Relaxed surfaces of ZrPd5Si (P4/mmm)

Miller indices refer to the conventional cell with roughly a = 4.0 Å, c = 6.9 Å. A slab's termination, or an adsorbate's site, needn't be the most stable one. Unless it was free, the lattice is the bulk crystal's, which may come from another functional.

A (001) slab with CO added as an adsorbate (COPd40Si8Zr8), relaxed in RPBE with the first 30 atoms held:
58
Lattice="5.7294 5.7294 0 -5.7294 5.7294 0 0 0 28.9707" pbc="T T F"
Si -2.865 5.729 6.65
Si 2.865 5.729 6.65
Pd -1.383 1.482 7.714
Pd 1.383 1.482 7.714
Pd -1.383 4.248 7.714
Pd 1.383 4.248 7.714
Pd -1.383 7.211 7.714
Pd 1.383 7.211 7.714
Pd -1.383 9.977 7.714
Pd 1.383 9.977 7.714
Zr 0 0 9.675
Zr -2.865 2.865 9.675
Zr 2.865 2.865 9.675
Pd -2.865 5.729 9.748
Zr 0 5.729 9.675
Pd 2.865 5.729 9.748
Pd 0 2.865 9.766
Pd 0 8.594 9.766
Pd -4.295 4.299 11.789
Pd -1.434 4.299 11.789
Pd 1.434 4.299 11.789
Pd 4.295 4.299 11.789
Pd -4.295 7.16 11.789
Pd -1.434 7.16 11.789
Pd 1.434 7.16 11.789
Pd 4.295 7.16 11.789
Si 0 2.865 13.229
Si -2.865 5.729 13.242
Si 2.865 5.729 13.242
Si 0 8.594 13.229
Pd -1.43 1.434 14.688
Pd 1.432 1.433 14.684
Pd -4.297 4.297 14.684
Pd -1.428 4.295 14.694
Pd 1.428 4.294 14.684
Pd -1.428 7.165 14.694
Pd 1.428 7.165 14.684
Pd -1.43 10.025 14.688
Pd 0.029 2.835 16.746
Pd -2.898 5.73 16.705
Pd 2.853 5.73 16.709
Pd 0.029 8.625 16.746
Zr 2.877 2.881 16.782
Zr 0.001 5.73 16.789
Zr 5.702 5.73 16.774
Zr 2.877 8.578 16.782
Pd -1.503 4.335 18.734
Pd -1.502 7.124 18.735
Pd 1.461 4.334 18.758
Pd 4.237 4.323 18.758
Pd 1.461 7.125 18.759
Pd 4.237 7.136 18.758
Pd -4.308 4.349 18.881
Pd -4.307 7.11 18.882
Si -0.049 2.934 19.913
Si -0.048 8.526 19.914
C -3.807 5.73 20.356
O -3.524 5.73 21.491

A (001) slab with CO added as an adsorbate (COPd40Si8Zr8), relaxed in RPBE with the first 30 atoms held:
58
Lattice="5.7294 5.7294 0 -5.7294 5.7294 0 0 0 28.9707" pbc="T T F"
Si -2.865 5.729 6.65
Si 2.865 5.729 6.65
Pd -1.383 1.482 7.714
Pd 1.383 1.482 7.714
Pd -1.383 4.248 7.714
Pd 1.383 4.248 7.714
Pd -1.383 7.211 7.714
Pd 1.383 7.211 7.714
Pd -1.383 9.977 7.714
Pd 1.383 9.977 7.714
Zr 0 0 9.675
Zr -2.865 2.865 9.675
Zr 2.865 2.865 9.675
Pd -2.865 5.729 9.748
Zr 0 5.729 9.675
Pd 2.865 5.729 9.748
Pd 0 2.865 9.766
Pd 0 8.594 9.766
Pd -4.295 4.299 11.789
Pd -1.434 4.299 11.789
Pd 1.434 4.299 11.789
Pd 4.295 4.299 11.789
Pd -4.295 7.16 11.789
Pd -1.434 7.16 11.789
Pd 1.434 7.16 11.789
Pd 4.295 7.16 11.789
Si 0 2.865 13.229
Si -2.865 5.729 13.242
Si 2.865 5.729 13.242
Si 0 8.594 13.229
Pd -1.429 1.435 14.689
Pd 1.429 1.436 14.692
Pd -1.429 4.293 14.692
Pd 1.429 4.293 14.689
Pd -1.429 7.165 14.692
Pd 1.429 7.165 14.689
Pd -1.429 10.023 14.689
Pd 1.429 10.022 14.692
Pd -2.865 5.73 16.682
Pd 2.865 5.73 16.714
Pd 0.001 2.863 16.754
Zr 2.865 2.887 16.782
Zr 0.022 5.728 16.782
Zr 5.707 5.728 16.782
Pd -0.001 8.593 16.754
Zr 2.865 8.572 16.783
Pd -4.245 4.35 18.808
Pd -1.485 4.35 18.808
Pd 1.47 4.334 18.761
Pd 4.26 4.334 18.761
Pd -4.244 7.109 18.81
Pd -1.485 7.109 18.81
Pd 1.47 7.124 18.761
Pd 4.26 7.124 18.761
Si -0.001 2.865 19.9
Si 0.001 8.595 19.9
C -2.865 5.743 20.006
O -2.865 5.733 21.196

A (001) slab with CO added as an adsorbate (COPd40Si8Zr8), relaxed in RPBE with the first 30 atoms held:
58
Lattice="5.7294 5.7294 0 -5.7294 5.7294 0 0 0 28.9707" pbc="T T F"
Si -2.865 5.729 6.65
Si 2.865 5.729 6.65
Pd -1.383 1.482 7.714
Pd 1.383 1.482 7.714
Pd -1.383 4.248 7.714
Pd 1.383 4.248 7.714
Pd -1.383 7.211 7.714
Pd 1.383 7.211 7.714
Pd -1.383 9.977 7.714
Pd 1.383 9.977 7.714
Zr 0 0 9.675
Zr -2.865 2.865 9.675
Zr 2.865 2.865 9.675
Pd -2.865 5.729 9.748
Zr 0 5.729 9.675
Pd 2.865 5.729 9.748
Pd 0 2.865 9.766
Pd 0 8.594 9.766
Pd -4.295 4.299 11.789
Pd -1.434 4.299 11.789
Pd 1.434 4.299 11.789
Pd 4.295 4.299 11.789
Pd -4.295 7.16 11.789
Pd -1.434 7.16 11.789
Pd 1.434 7.16 11.789
Pd 4.295 7.16 11.789
Si 0 2.865 13.229
Si -2.865 5.729 13.242
Si 2.865 5.729 13.242
Si 0 8.594 13.229
Pd -1.429 1.433 14.683
Pd 1.432 1.435 14.683
Pd -1.432 4.294 14.683
Pd 1.429 4.296 14.683
Pd -1.43 7.162 14.68
Pd 1.432 7.165 14.68
Pd -1.432 10.024 14.68
Pd 1.429 10.026 14.68
Pd -0.001 2.865 16.699
Pd -2.865 5.729 16.699
Pd 2.864 5.73 16.699
Pd 0 8.594 16.727
Zr 0 5.733 16.787
Zr -2.862 8.594 16.787
Zr 2.861 8.594 16.787
Zr 0 11.455 16.787
Pd -1.48 4.345 18.749
Pd 1.479 4.344 18.749
Pd -4.25 7.115 18.749
Pd 4.249 7.115 18.748
Pd -4.253 4.342 18.752
Pd 4.252 4.342 18.751
Pd -1.478 7.117 18.752
Pd 1.477 7.117 18.752
Si -0.001 2.865 19.831
Si 0 8.594 19.835
C -0.002 2.863 21.668
O -0.004 2.86 22.83
